Relaxed surfaces of RhSc6InBi8Sr16O48 (P-1)

Miller indices refer to the conventional cell with roughly a = 11.5 Å, b = 11.6 Å, c = 8.2 Å, alpha = 89.9°, beta = 90.0°, gamma = 90.0°. A slab's termination, or an adsorbate's site, needn't be the most stable one. Unless it was free, the lattice is the bulk crystal's, which may come from another functional.

A (001) slab (16 Bi, 2 In, 96 O, 2 Rh, 12 Sc and 32 Sr atoms), relaxed in r2SCAN with the first 72 atoms held:
160
Lattice="11.5672 0 0 -0.0004 11.6576 0 0 0 31.7933" pbc="T T F"
Bi 0.009 0.028 12.17
Bi 5.792 0.028 12.17
Sc 2.897 2.941 12.173
Sc 8.683 2.945 12.178
Bi 0.009 5.857 12.17
Bi 5.792 5.857 12.17
Sc 2.901 8.769 12.162
Sc 8.688 8.774 12.168
O 1.662 1.269 12.492
O 7.439 1.285 12.495
O 1.233 4.185 12.501
O 7.025 4.193 12.525
O 1.673 7.097 12.481
O 7.446 7.114 12.498
O 1.244 10.027 12.483
O 7.023 10.019 12.481
O 5.365 0.129 14.218
Sr 5.82 2.733 14.213
O 3.312 3.046 14.231
O 9.141 3.032 14.217
Sr 8.658 5.65 14.204
Sr 2.824 5.656 14.222
O 5.297 6.013 14.192
O 11.157 5.987 14.218
Sr 0.048 8.587 14.197
Sr 5.83 8.597 14.221
O 3.314 8.891 14.221
O 9.136 8.924 14.208
Sr 2.843 11.48 14.214
Sr 8.647 11.511 14.226
O 11.089 0.168 14.251
Sr 0.069 2.694 14.263
O 1.68 1.221 15.893
O 7.038 4.154 15.902
O 7.508 7.126 15.901
O 1.172 10.025 15.886
O 7.468 1.274 15.953
O 1.236 4.195 15.953
O 1.675 7.125 15.952
O 7.036 10.031 15.95
Rh 0.013 0.043 16.267
Sc 5.797 0.043 16.267
Bi 2.883 2.94 16.281
Bi 8.707 2.936 16.26
Sc 0.013 5.871 16.267
In 5.797 5.871 16.267
Bi 2.886 8.807 16.273
Bi 8.71 8.803 16.252
O 4.557 1.712 16.583
O 10.422 1.718 16.647
O 4.086 4.617 16.632
O 9.918 4.618 16.581
O 10.358 7.548 16.58
O 4.555 7.589 16.631
O 4.126 10.469 16.58
O 9.914 10.522 16.64
Sr 2.946 0.232 18.307
Sr 8.75 0.263 18.319
O 2.457 2.819 18.325
O 8.279 2.852 18.312
Sr 5.763 3.146 18.312
Sr 11.545 3.156 18.336
O 6.296 5.729 18.341
O 0.436 5.756 18.315
Sr 2.935 6.093 18.329
Sr 8.769 6.087 18.311
O 2.452 8.711 18.316
O 8.281 8.697 18.302
Sr 5.773 9.01 18.32
Sr 11.524 9.049 18.27
O 0.505 11.575 18.282
O 6.228 11.614 18.315
O 1.621 0.271 7.683
O 7.544 5.174 7.707
O 6.029 2.028 7.848
Bi 2.808 3.031 7.893
Bi 3.048 8.785 7.873
Bi 8.777 8.935 7.945
Bi 8.567 3.307 7.96
O 1.19 4.292 8.015
O 7.868 10.939 8.015
In 5.691 5.758 8.118
O 1.586 7.212 8.119
Sc 0.068 5.943 8.178
Sc 6.027 11.636 8.197
Rh 11.549 0.041 8.322
O 4.665 7.488 8.321
O 10.649 10.089 8.368
O 4.599 10.332 8.411
O 4.742 1.608 8.48
O 10.234 7.407 8.487
O 10.521 1.486 8.594
O 4.181 4.479 8.553
O 10.088 4.521 8.551
Sr 3.097 0.106 9.996
O 2.498 2.622 9.985
O 8.219 2.869 10.023
Sr 2.931 6.091 10.022
O 8.225 8.721 9.982
O 2.696 8.87 10.017
Sr 0.017 3.234 10.099
Sr 8.779 6.065 10.069
Sr 0.16 8.661 10.097
O 0.599 11.311 10.099
O 6.303 0.005 10.187
Sr 8.729 0.238 10.166
Sr 5.706 3.084 10.198
O 0.455 5.843 10.191
O 6.281 5.791 10.166
Sr 5.702 8.929 10.19
O 10.36 1.683 11.793
O 4.13 4.593 11.837
O 4.552 1.688 11.902
O 9.913 4.616 11.866
O 4.534 7.512 11.857
O 10.341 7.539 11.881
O 4.168 10.432 11.869
O 9.909 10.472 11.863
O 4.639 1.771 20.099
O 10.408 1.759 20.1
O 4.103 4.691 20.054
O 9.899 4.686 20.084
O 4.629 7.601 20.09
O 10.415 7.61 20.064
O 4.124 10.484 20.072
O 9.899 10.489 20.136
Sc 2.913 8.774 20.321
Sc 8.696 8.774 20.327
Bi 5.818 0.043 20.389
Bi 0.051 0.055 20.38
Bi 0.032 5.888 20.38
Bi 5.822 5.866 20.37
Sc 2.905 2.941 20.451
Sc 8.675 2.982 20.457
O 7.534 7.079 20.611
O 1.247 9.998 20.647
O 1.758 1.213 20.689
O 7.524 1.233 20.654
O 6.966 4.149 20.673
O 1.205 4.174 20.675
O 1.751 7.085 20.672
O 7.027 9.992 20.686
Sr 8.765 11.524 22.243
Sr 5.667 2.768 22.262
Sr 11.432 2.793 22.253
Sr 2.996 5.608 22.255
Sr 8.745 5.712 22.337
Sr 0.059 8.6 22.333
Sr 2.946 11.35 22.329
O 5.461 0.171 22.433
O 11.224 0.188 22.417
O 9.064 3.118 22.414
O 3.308 3.179 22.398
O 5.475 5.975 22.415
O 11.248 6.016 22.423
Sr 5.915 8.508 22.351
O 3.381 8.86 22.423
O 9.113 8.982 22.429
O 8.217 8.139 23.285
O 2.271 9.2 23.357

A (001) slab (16 Bi, 2 In, 96 O, 2 Rh, 12 Sc and 32 Sr atoms), relaxed in r2SCAN with the first 57 atoms held:
160
Lattice="11.5672 0 0 -0.0004 11.6576 0 0 0 30.1628" pbc="T T F"
Bi 0.009 0.028 12.177
Bi 5.792 0.028 12.177
Sc 2.897 2.941 12.18
Sc 8.683 2.945 12.185
Bi 0.009 5.857 12.177
Bi 5.792 5.857 12.177
Sc 2.901 8.769 12.169
Sc 8.688 8.774 12.175
O 1.662 1.269 12.499
O 7.439 1.285 12.502
O 1.233 4.185 12.508
O 7.025 4.193 12.532
O 1.673 7.097 12.488
O 7.446 7.114 12.505
O 1.244 10.027 12.49
O 7.023 10.019 12.488
O 5.365 0.129 14.225
Sr 5.82 2.733 14.22
O 3.312 3.046 14.238
O 9.141 3.032 14.224
Sr 8.658 5.65 14.211
Sr 2.824 5.656 14.229
O 5.297 6.013 14.199
O 11.157 5.987 14.225
Sr 0.048 8.587 14.204
Sr 5.83 8.597 14.228
O 3.314 8.891 14.228
O 9.136 8.924 14.215
Sr 2.843 11.48 14.221
Sr 8.647 11.511 14.233
O 11.089 0.168 14.258
Sr 0.069 2.694 14.27
O 1.68 1.221 15.9
O 7.038 4.154 15.909
O 7.508 7.126 15.908
O 1.172 10.025 15.893
O 7.468 1.274 15.96
O 1.236 4.195 15.96
O 1.675 7.125 15.959
O 7.036 10.031 15.957
Rh 0.013 0.043 16.274
Sc 5.797 0.043 16.274
Bi 2.883 2.94 16.288
Bi 8.707 2.936 16.267
Sc 0.013 5.871 16.274
In 5.797 5.871 16.274
Bi 2.886 8.807 16.28
Bi 8.71 8.803 16.259
O 4.557 1.712 16.59
O 4.086 4.617 16.639
O 9.918 4.618 16.588
O 10.358 7.548 16.587
O 4.555 7.589 16.638
O 4.126 10.469 16.587
O 9.914 10.522 16.647
O 10.422 1.718 16.654
O 0.505 11.575 18.289
O 0.865 10.07 7.706
O 1.125 4.035 7.828
O 7.596 7.049 7.796
O 7.507 1.241 7.868
O 6.976 4.135 7.857
O 7.062 10.029 7.907
O 1.687 1.058 8.026
O 1.622 7.049 8.005
Bi 2.892 8.807 7.964
Sc 5.858 0.027 8.138
Bi 8.647 2.938 8.087
Bi 2.841 2.959 8.125
In 5.853 5.897 8.063
Bi 8.678 8.781 8.147
Rh 0.102 0.01 8.216
Sc 0.1 5.877 8.153
O 4.453 1.639 8.338
O 4.178 4.545 8.415
O 10.04 4.459 8.404
O 10.283 7.425 8.422
O 4.511 7.455 8.406
O 4.324 10.423 8.419
O 10.364 1.416 8.611
O 10.018 10.376 8.617
Sr 5.755 3.119 10.047
Sr 0.031 8.879 10.035
Sr 5.716 8.947 10.05
O 6.18 0.028 10.12
Sr 3.053 0.168 10.079
Sr 8.692 0.195 10.107
O 2.492 2.848 10.148
O 8.316 2.846 10.133
Sr 11.54 3.117 10.107
O 0.42 5.713 10.129
Sr 8.742 6.007 10.051
Sr 2.978 6.101 10.056
O 2.555 8.803 10.067
O 0.577 11.462 10.09
O 6.256 5.722 10.162
O 8.259 8.655 10.157
O 4.553 7.527 11.834
O 4.566 1.696 11.873
O 10.369 1.684 11.855
O 4.135 4.608 11.868
O 9.918 4.617 11.872
O 10.374 7.534 11.854
O 4.159 10.433 11.89
O 9.929 10.464 11.876
Sr 2.953 0.238 18.296
Sr 8.739 0.273 18.306
O 2.471 2.811 18.322
O 8.291 2.846 18.314
Sr 5.771 3.157 18.295
Sr 11.552 3.174 18.317
O 0.426 5.765 18.335
Sr 2.94 6.103 18.315
Sr 8.759 6.093 18.299
O 2.468 8.707 18.316
O 8.295 8.689 18.305
Sr 5.781 9.01 18.307
Sr 11.53 9.045 18.262
O 6.214 11.61 18.342
O 6.272 5.735 18.371
O 4.645 1.78 20.115
O 10.424 1.781 20.105
O 4.105 4.685 20.089
O 9.885 4.698 20.09
O 4.641 7.607 20.097
O 10.434 7.615 20.099
O 4.116 10.511 20.088
O 9.888 10.527 20.067
Bi 5.825 0.047 20.393
Bi 0.032 0.052 20.364
Sc 2.901 2.939 20.435
Bi 0.039 5.882 20.384
Bi 5.822 5.873 20.405
Sc 2.896 8.774 20.429
Sc 8.693 8.769 20.447
Sc 8.686 2.948 20.458
O 1.2 10 20.649
O 1.743 1.219 20.652
O 7.53 1.231 20.689
O 1.201 4.161 20.674
O 6.987 4.159 20.724
O 1.757 7.049 20.66
O 7.531 7.059 20.69
O 6.992 9.99 20.683
Sr 11.474 2.755 22.248
Sr 2.971 5.578 22.244
Sr 5.64 8.609 22.239
Sr 11.474 8.606 22.237
Sr 2.975 11.419 22.235
Sr 8.791 11.416 22.244
Sr 5.647 2.755 22.256
Sr 8.791 5.587 22.251
O 5.448 0.161 22.447
O 11.26 0.162 22.427
O 3.274 3.129 22.408
O 9.113 3.146 22.412
O 11.261 6.01 22.442
O 3.265 8.981 22.4
O 9.11 8.987 22.401
O 5.432 6.015 22.452

A (110) slab (16 Bi, 2 In, 96 O, 2 Rh, 12 Sc and 32 Sr atoms), relaxed in r2SCAN with the first 87 atoms held:
160
Lattice="8.1927 0 0 -0.0281 16.4228 0 0 0 32.1487" pbc="T T F"
O 0.381 0.157 11.955
O 4.463 3.644 11.96
O 7.921 3.678 11.961
O 0.373 8.357 11.967
O 3.776 8.398 12.008
O 4.45 11.878 11.951
O 7.92 11.864 11.96
Sr 6.194 1.807 12.118
Sr 6.2 5.843 12.096
Sr 6.202 14.064 12.07
Sr 6.184 10.028 12.164
O 6.192 16.049 13.593
O 0.366 5.998 13.713
O 3.835 6.004 13.72
O 6.184 7.831 13.656
O 0.372 14.207 13.704
O 3.824 14.208 13.702
O 2.107 3.578 13.775
O 2.093 11.774 13.802
Bi 0.059 3.946 14.014
Sc 4.156 3.946 14.014
Sc 0.05 8.053 14.018
Bi 4.134 8.055 14.042
Bi 0.045 12.157 14.014
Sc 4.141 12.157 14.014
Sc 0.04 16.262 14.01
Bi 4.149 16.26 13.986
O 6.19 12.541 14.227
O 4.476 1.889 14.308
O 7.945 1.895 14.316
O 6.204 4.315 14.253
O 4.459 10.107 14.326
O 7.911 10.108 14.324
O 2.127 0.061 14.372
O 2.091 8.266 14.436
Sr 2.111 2.049 15.932
Sr 2.118 6.085 15.911
Sr 2.099 14.287 15.865
Sr 2.081 10.251 15.959
O 4.507 15.917 16.02
O 0.39 4.214 16.067
O 3.848 4.248 16.068
O 4.53 7.683 16.105
O 7.93 7.736 16.073
O 3.833 12.437 16.078
O 0.362 12.45 16.068
O 7.91 15.958 16.061
Sr 6.212 1.723 16.169
Sr 6.156 9.866 16.205
Sr 6.208 14.062 16.238
Sr 6.212 5.874 16.259
O 6.213 3.704 17.748
O 6.203 11.863 17.739
O 0.43 1.859 17.821
O 3.807 1.901 17.792
O 3.776 10.025 17.763
O 0.374 10.068 17.827
O 2.147 7.581 17.865
O 2.073 15.775 17.872
Sc 0.08 3.912 18.12
Bi 4.163 3.942 18.118
Bi 0.065 8.02 18.12
Rh 4.162 8.02 18.12
Sc 0.051 12.128 18.119
Bi 4.161 12.098 18.121
Bi 0.051 16.231 18.12
In 4.148 16.231 18.12
O 6.251 0.265 18.368
O 7.949 5.972 18.412
O 6.177 8.458 18.374
O 4.517 14.138 18.447
O 7.894 14.181 18.418
O 2.12 4.177 18.5
O 4.547 6.015 18.476
O 2.11 12.336 18.491
Sr 2.116 1.978 20.001
Sr 2.168 6.174 20.034
Sr 2.111 10.166 19.98
O 3.794 8.356 20.134
Sr 2.112 14.316 20.07
O 0.413 0.082 20.178
O 3.816 0.123 20.219
O 4.49 3.602 20.161
O 7.961 3.589 20.171
O 0.393 8.304 20.166
O 4.476 11.791 20.171
O 7.933 11.826 20.172
Sr 2.013 10.742 7.889
O 0.448 12.573 7.909
O 3.788 12.591 7.885
Sr 2.069 14.387 7.888
O 7.892 15.969 7.907
O 4.45 15.925 8.055
Sr 6.245 14.113 8.171
Sr 6.165 1.522 8.292
O 6.321 3.724 9.321
O 2.043 7.684 9.435
O 0.173 1.909 9.646
O 0.437 10.078 9.592
O 3.702 10.095 9.555
O 6.19 12.105 9.636
Bi 4.163 4.015 9.84
Sc 0.016 12.188 9.839
O 2.17 15.828 9.766
Bi 4.171 12.147 9.882
Rh 4.173 16.205 9.912
Bi 0.105 16.277 9.913
O 4.12 1.695 9.951
Sc 0.03 3.945 10.015
Bi 0.064 8.064 9.97
In 4.131 8.085 9.955
O 6.228 8.41 10.158
O 6.19 0.065 10.268
O 2.026 4.094 10.312
O 8.025 6.034 10.295
O 2.111 12.322 10.259
O 8.021 14.233 10.268
O 4.436 14.264 10.331
O 4.353 6.074 10.387
Sr 2.175 1.982 11.745
Sr 2.121 6.091 11.804
Sr 2.064 10.263 11.808
Sr 2.119 14.342 11.849
O 3.758 0.066 11.964
Sr 6.242 5.845 20.298
Sr 6.233 9.913 20.331
Sr 6.214 1.831 20.417
Sr 6.219 14.054 20.352
O 0.383 5.935 21.843
O 3.962 5.968 21.833
O 6.229 7.891 21.845
O 2.155 3.561 21.908
O 2.128 11.902 21.945
O 0.268 14.167 21.879
O 3.977 14.166 21.897
O 6.209 16.064 21.919
Sc 4.195 12.054 22.115
Sc 0.111 16.256 22.142
Bi 0.1 3.89 22.229
Bi 4.155 8.018 22.237
Bi 0.067 12.114 22.16
Bi 4.122 16.205 22.209
Sc 4.186 3.962 22.28
O 6.244 4.242 22.343
Sc 0.133 7.94 22.307
O 0.003 1.783 22.507
O 2.14 8.113 22.503
O 4.565 10.101 22.525
O 6.226 12.451 22.542
O 7.936 10.125 22.587
O 4.349 1.762 22.674
O 2.126 16.403 22.859
Sr 2.228 2.303 24.041
Sr 2.138 6.074 24.049
O 0.452 4.201 24.241
O 3.795 4.262 24.198
O 4.555 7.615 24.244
O 7.843 7.568 24.212
Sr 6.289 9.386 24.222
Sr 6.203 5.716 24.274

A (010) slab (8 Bi, 1 In, 48 O, 1 Rh, 6 Sc and 16 Sr atoms), relaxed in r2SCAN with the first 32 atoms held:
80
Lattice="8.1927 0 0 0.0124 11.5672 0 0 0 27.072" pbc="T T F"
Sr 2.143 0.058 12.033
O 6.207 2.441 12.144
Sr 2.099 5.809 12.072
O 6.201 8.263 12.176
Sc 0.056 2.888 12.287
Bi 4.164 2.869 12.271
Sc 0.068 8.674 12.291
Bi 4.15 8.693 12.268
O 2.115 3.3 12.384
O 2.108 9.13 12.37
Sr 6.199 5.747 12.47
Sr 6.23 11.529 12.48
O 0.387 1.223 13.53
O 3.839 1.222 13.527
O 0.417 7.015 13.537
O 3.794 7.025 13.487
O 4.523 4.072 13.947
O 7.926 4.129 13.947
O 4.478 9.904 13.948
O 7.949 9.902 13.964
Sr 2.115 2.813 14.995
Sr 2.104 8.647 14.988
O 6.206 0.42 15.08
O 6.238 6.28 15.054
Bi 0.061 -0.001 15.203
Sc 4.157 -0.001 15.203
Bi 0.067 5.783 15.203
In 4.163 5.783 15.203
O 2.121 11.146 15.326
Sr 6.223 2.919 15.417
O 2.088 5.286 15.352
Sr 6.212 8.753 15.411
O 3.982 1.15 8.12
O 8.107 3.957 8.329
O 8.158 9.7 8.285
O 4.261 4.051 8.39
O 4.271 9.839 8.484
Sr 2.249 2.893 8.933
Sr 6.024 2.724 9.249
O 6.215 6.287 9.233
Sr 2.088 8.631 9.196
O 2.087 5.753 9.311
Rh 4.148 11.428 9.333
Sc 4.228 5.613 9.4
Bi 8.181 5.634 9.425
Bi 0.047 11.419 9.374
O 6.136 0.273 9.501
Sr 6.238 8.744 9.598
O 2.196 11.079 9.571
O 0.383 1.66 10.426
O 0.273 7.455 10.503
O 3.916 7.567 10.52
O 3.752 1.645 10.621
O 8.015 10.355 11.116
O 4.451 10.495 11.145
O 4.384 4.65 11.158
O 8.033 4.65 11.196
O 0.367 1.707 16.317
O 0.359 7.54 16.344
O 3.921 7.633 16.305
O 3.828 1.614 16.542
O 7.86 4.613 16.865
O 8.019 10.372 16.892
O 4.465 4.584 17.011
O 4.378 10.459 17.181
Sr 2.024 11.563 17.847
O 6.282 2.534 17.967
Sr 2.032 5.766 17.984
Sc 0.118 2.656 18.094
Sc 0.145 8.448 18.128
Bi 4.107 8.586 18.099
O 6.22 8.569 18.105
Sr 6.421 0.072 18.203
Bi 4.099 2.899 18.204
O 1.978 3.399 18.165
Sr 6.268 5.896 18.313
O 2.112 9.148 18.332
O 0.241 0.987 19.058
O 0.151 6.823 19.062
O 4.043 6.895 19.166

A (1-10) slab (16 Bi, 2 In, 96 O, 2 Rh, 12 Sc and 32 Sr atoms), relaxed in r2SCAN with the first 74 atoms held:
160
Lattice="8.1927 0 0 -0.0529 16.4221 0 0 0 30.4493" pbc="T T F"
O 4.358 14.4 11.945
O 6.138 0.41 11.998
O 4.385 6.199 11.968
O 7.855 6.189 11.955
O 7.815 14.399 11.98
O 6.107 8.613 12.051
Bi 4.096 0.03 12.236
Sc 8.178 0.033 12.266
Sc 4.076 4.137 12.264
Bi 8.172 4.137 12.264
Sc -0.026 8.242 12.261
Bi 4.057 8.245 12.292
Sc 4.05 12.349 12.264
Bi 8.146 12.349 12.264
O 2.014 7.865 12.529
O 0.285 10.298 12.548
O 1.992 16.084 12.477
O 0.297 2.086 12.573
O 3.768 2.076 12.56
O 6.125 3.928 12.649
O 3.742 10.297 12.582
O 6.098 12.112 12.634
Sr 6.094 14.281 14.146
Sr 6.142 1.929 14.185
Sr 6.136 6.097 14.155
Sr 6.106 10.119 14.209
O 0.306 4.463 14.311
O 3.758 4.466 14.312
O 7.843 7.967 14.323
O 0.26 12.666 14.313
O 3.729 12.659 14.319
O 4.398 16.142 14.279
O 7.775 16.171 14.321
Sr 2.034 2.303 14.407
O 4.441 7.903 14.367
Sr 2.012 10.469 14.417
Sr 2.062 6.346 14.538
Sr 1.993 14.521 14.47
O 2.007 0.308 15.911
O 2.041 8.526 15.929
O 4.442 2.161 16.039
O 4.424 10.287 16.017
O 7.845 2.12 16.08
O 7.824 10.319 16.069
O 6.078 12.736 16.146
O 6.126 4.589 16.152
In 4.082 0.064 16.369
Bi 8.179 0.064 16.369
Bi 4.083 4.197 16.366
Sc 8.168 4.173 16.368
Rh 4.056 8.275 16.369
Bi 8.152 8.275 16.369
Bi 4.028 12.352 16.373
Sc 8.137 12.376 16.37
O 2.034 3.813 16.592
O 1.985 11.961 16.586
O 0.287 6.231 16.669
O 3.688 6.263 16.721
O 0.267 14.43 16.659
O 3.67 14.389 16.7
O 6.071 8.024 16.81
O 6.104 16.242 16.827
Sr 6.05 10.203 18.2
Sr 6.118 2.029 18.269
Sr 6.1 6.081 18.321
Sr 6.078 14.246 18.331
O 0.336 0.378 18.417
O 4.383 3.891 18.42
O 7.852 3.884 18.426
O 0.268 8.583 18.415
O 3.67 8.647 18.371
O 4.354 12.084 18.426
O 7.805 12.086 18.428
O 3.713 0.408 18.46
O 2.324 16.186 7.652
O 1.992 8.509 7.768
O 4.49 1.847 7.888
O 6.133 4.328 8.022
O 4.38 10.323 7.968
O 7.883 10.29 8
O 6.08 12.702 7.958
Bi 8.176 -0.001 8.06
O 8.075 2.137 8.175
Bi 4.057 4.106 8.167
Sc 8.143 4.112 8.239
Bi 0.013 8.277 8.197
In 4.018 8.262 8.152
Sc 8.113 12.309 8.246
Bi 4.074 12.352 8.232
Rh 4.05 0.059 8.297
O 0.12 6.22 8.442
O 1.982 4.027 8.527
O 3.92 6.187 8.523
O 6.121 8.073 8.488
O 2.017 12.225 8.452
O 0.045 14.289 8.567
O 5.951 16.253 8.648
O 3.954 14.456 8.769
Sr 6.158 2.026 9.953
Sr 6.106 6.065 10.04
Sr 6.081 10.177 10.011
O 0.336 0.217 10.148
O 3.643 0.456 10.126
Sr 6.135 14.248 10.079
O 4.345 3.806 10.208
O 7.845 3.897 10.232
Sr 2.015 6.295 10.232
O 0.298 8.504 10.229
O 4.354 12.024 10.245
O 7.845 11.998 10.217
Sr 1.912 14.51 10.209
Sr 1.896 2.248 10.289
O 3.714 8.537 10.258
Sr 2.009 10.402 10.283
O 2.019 4.336 11.887
O 1.99 12.582 11.889
Sr 1.996 6.421 18.495
Sr 1.961 14.617 18.511
Sr 2.019 2.269 18.575
Sr 1.975 10.459 18.568
O 6.12 0.496 20.232
O 2 4.493 20.165
O 7.77 6.235 20.232
O 4.422 6.253 20.226
O 6.09 8.71 20.202
O 1.968 12.689 20.159
O 7.753 14.441 20.227
O 4.394 14.46 20.251
Sc 0.002 0.07 20.54
Bi 4.069 0.097 20.496
Bi 8.136 4.189 20.492
Bi 4.047 8.306 20.453
Sc 8.154 8.282 20.538
Bi 8.103 12.389 20.491
Sc 4.084 4.197 20.555
O 2.007 7.88 20.647
Sc 4.051 12.404 20.553
O 3.694 2.15 20.737
O 3.658 10.345 20.698
O 1.982 16.076 20.696
O 0.324 2.145 20.774
O 0.289 10.347 20.772
O 6.114 3.902 20.917
O 6.081 12.123 20.929
Sr 6.225 1.811 22.316
Sr 6.125 6.241 22.269
Sr 6.178 10.027 22.302
Sr 6.116 14.457 22.267
Sr 2.042 6.194 22.4
Sr 2.01 14.38 22.421
Sr 2.08 2.518 22.473
O 3.674 4.417 22.529
O 4.342 8.142 22.515
O 7.767 8.109 22.5
Sr 2.051 10.696 22.46
O 3.631 12.58 22.528
O 7.752 16.318 22.507
O 4.334 16.351 22.55
O 0.282 4.425 22.555
O 0.252 12.621 22.554

A (111) slab (16 Bi, 2 In, 96 O, 2 Rh, 12 Sc and 32 Sr atoms), relaxed in r2SCAN with the first 63 atoms held:
160
Lattice="14.1675 0 0 4.7067 13.4239 0 0 0 26.9801" pbc="T T F"
O 3.527 5.117 11.781
O 12.949 11.826 11.77
Sr 8.28 3.266 12.121
Sr 5.835 6.64 12.108
Sr 3.531 9.954 12.114
Sr 15.243 13.343 12.073
Sc 7.06 0.078 12.213
Bi 14.144 0.078 12.213
O 13.34 2.02 12.173
Bi 4.721 3.449 12.223
Sc 11.784 3.435 12.207
O 10.243 4.87 12.229
Bi 9.413 6.79 12.213
Sc 16.497 6.79 12.213
O 8.583 8.71 12.198
Sc 7.043 10.146 12.219
Bi 14.106 10.132 12.204
Sr 15.296 3.627 12.313
Sr 12.991 6.94 12.318
Sr 10.546 10.315 12.305
O 5.487 11.561 12.254
Sr 3.584 0.238 12.354
O 15.299 8.464 12.646
O 5.878 1.755 12.657
O 3.186 2.645 13.404
O 12.979 4.647 13.435
O 3.872 7.507 13.444
O 12.577 9.316 13.375
O 8.226 11.373 13.444
O 8.595 0.817 13.45
O 7.812 6.203 13.509
O 17.277 12.956 13.471
O 15.665 5.757 13.835
O 10.927 12.446 13.816
O 1.133 0.56 13.902
O 10.93 2.584 13.931
O 10.573 7.261 13.889
O 6.237 9.258 13.934
O 14.88 11.098 13.892
O 5.475 4.436 13.958
O 8.217 3.502 14.596
O 17.712 10.147 14.628
Sr 12.983 1.607 15.047
Sr 10.544 4.966 14.979
Sr 5.845 11.672 14.987
O 3.884 0.356 15.102
Sc 2.334 1.778 15.119
Bi 9.394 1.797 15.123
O 14.96 3.206 15.125
Rh 7.048 5.132 15.118
Bi 14.132 5.132 15.118
O 13.304 7.058 15.11
Sr 8.247 8.231 15.051
Bi 4.702 8.467 15.112
Sc 11.762 8.486 15.117
O 10.212 9.908 15.133
Bi 9.401 11.844 15.118
In 16.485 11.844 15.118
Sr 5.849 2.033 15.184
Sr 15.28 8.657 15.188
Sr 12.958 12.016 15.249
Sr 3.552 5.298 15.257
O 10.552 0.117 15.608
O 12.56 9.284 8.109
O 10.96 2.707 8.228
O 15.584 6.003 8.171
O 6.201 9.384 8.189
O 11.032 12.647 8.244
O 0.735 0.784 8.281
O 15.193 10.668 8.282
O 5.535 3.899 8.388
O 10.219 7.553 8.385
Sr 14.89 8.405 8.743
O 12.782 6.673 8.821
O 3.605 0.049 8.857
Sr 5.764 1.63 9.065
Sr 13.07 11.54 9.098
Sr 3.524 5.027 9.222
Sr 5.822 11.999 9.23
In 2.22 1.626 9.343
Bi 9.541 1.846 9.35
O 8.484 3.674 9.292
Sc 6.827 4.911 9.312
Sr 10.563 5.211 9.295
O 5.578 6.614 9.335
Rh 11.586 8.345 9.275
Bi 4.791 8.566 9.35
O 14.976 13.325 9.345
Sr 13.034 1.819 9.35
Bi 14.194 5.227 9.393
Sc 16.355 11.649 9.369
Bi 9.532 11.877 9.351
Sr 8.192 8.571 9.457
O 3.85 10.431 9.45
O 15.331 3.482 9.663
O 10.386 9.908 9.768
O 12.635 4.225 10.345
O 3.123 7.767 10.34
O 7.892 10.978 10.35
O 7.866 1.152 10.444
O 3.872 2.474 10.497
O 8.313 6.298 10.485
O 17.707 13.038 10.503
O 13.295 9.063 10.576
O 11.048 7.382 10.972
O 1.593 0.669 11.101
O 10.504 2.26 11.109
O 14.937 5.981 11.126
O 5.819 8.92 11.096
O 15.662 11.014 11.147
O 10.218 12.683 11.098
O 6.266 4.312 11.155
O 5.878 6.753 15.643
O 7.823 0.947 16.185
O 12.558 4.409 16.248
O 8.618 5.903 16.158
O 3.122 7.674 16.175
O 12.999 9.686 16.229
O 18.115 12.699 16.213
O 7.815 11.228 16.302
O 3.492 2.928 16.457
O 10.254 2.724 16.811
O 6.298 4.046 16.77
O 15.239 5.675 16.792
O 5.536 9.394 16.808
O 10.583 12.267 16.791
O 15.676 10.815 16.94
O 10.847 7.631 16.989
O 1.526 1.033 17.222
O 12.965 1.807 17.742
Sr 15.243 3.487 17.832
O 8.196 8.477 17.76
O 3.717 5.416 17.873
Sr 8.402 13.273 17.909
Bi 14.046 0.013 18.007
Sc 7.221 0.294 18.003
O 5.558 1.41 18.023
Sc 11.969 3.653 17.987
Bi 9.251 6.669 17.958
Sc 2.531 7.043 17.995
O 15.016 8.271 17.981
Sr 10.529 10.057 17.955
Bi 13.978 10.077 17.986
Sc 7.228 10.34 18
O 13.268 12.026 18.011
Sr 10.52 0.26 18.125
Bi 4.733 3.483 18.082
Sr 13.014 6.721 18.065
Sr 5.767 6.996 18.118
Sr 8.352 3.522 18.167
Sr 3.632 10.276 18.215
O 10.545 5.118 18.413
O 5.797 11.794 18.4
O 13.397 4.479 18.925
O 8.511 1.314 18.964
O 3.781 8.071 18.993
O 8.646 11.134 18.957
O 7.785 5.86 19.076
O 12.567 9.215 19.122
O 17.286 12.653 19.131
